Relaxed structures: R-3m GeSb2Te4(0001) on P63/mmc SrIn2P2(0001)

1 cell of GeSb2Te4(0001) on 1 of SrIn2P2(0001), with [11-20] along [11-20]; the film is strained by −3.6% and −3.6% in the plane and +3.7% along its normal. The learned potential PET-MAD placed the film on the substrate, for up to three pairs of terminations. DFT then relaxed up to 6 Å on each side of the interface, with the rest of the substrate held and the rest of the film rigid, and the same atoms of each slab alone.

The interface (2 Ge, 6 In, 6 P, 4 Sb, 3 Sr and 8 Te atoms), relaxed in r2SCAN+rVV10:
29
Lattice="4.1076 0 0 -2.0538 3.5573 0 0 0 67.2" pbc="T T F"
In 2.053 1.188 7.687
P 0 2.374 8.899
Sr 0 0.002 10.826
P 2.054 1.186 12.809
In 0 2.372 13.944
In 0 2.372 16.723
P 2.054 1.186 17.857
Sr 0 0 19.803
P 0 2.372 21.749
In 2.054 1.186 22.884
In 2.054 1.186 25.663
P 0 2.372 26.797
Sr 2.054 3.554 28.735
P 2.058 1.178 30.683
In 0 2.365 31.851
Te 4.071 0.003 34.079
Sb 2.014 1.192 35.926
Te -0.024 2.368 37.996
Ge 2.019 3.556 39.731
Te 2.018 1.188 41.478
Sb -0.034 2.372 43.559
Te 4.072 0.002 45.325
Te 2.018 1.188 48.402
Sb -0.035 2.372 50.168
Te 4.071 0.003 52.248
Ge 2.019 1.185 53.995
Te -0.035 2.376 55.708
Sb 4.079 0.003 57.792
Te 2.02 1.19 59.557

The strained slab of R-3m GeSb2Te4(0001) alone (2 Ge, 4 Sb and 8 Te atoms), relaxed in r2SCAN+rVV10:
14
Lattice="4.1076 0 0 -2.0538 3.5573 0 0 0 38.4" pbc="T T F"
Te 2.032 3.539 6.512
Sb 2.029 1.168 8.269
Te -0.02 2.351 10.344
Ge 2.03 3.537 12.07
Te 2.029 1.169 13.818
Sb -0.023 2.352 15.898
Te 2.029 3.54 17.665
Te 2.029 1.169 20.741
Sb -0.024 2.353 22.507
Te 2.028 3.541 24.588
Ge 2.03 1.165 26.334
Te -0.024 2.357 28.047
Sb 2.036 3.541 30.131
Te 2.031 1.17 31.896
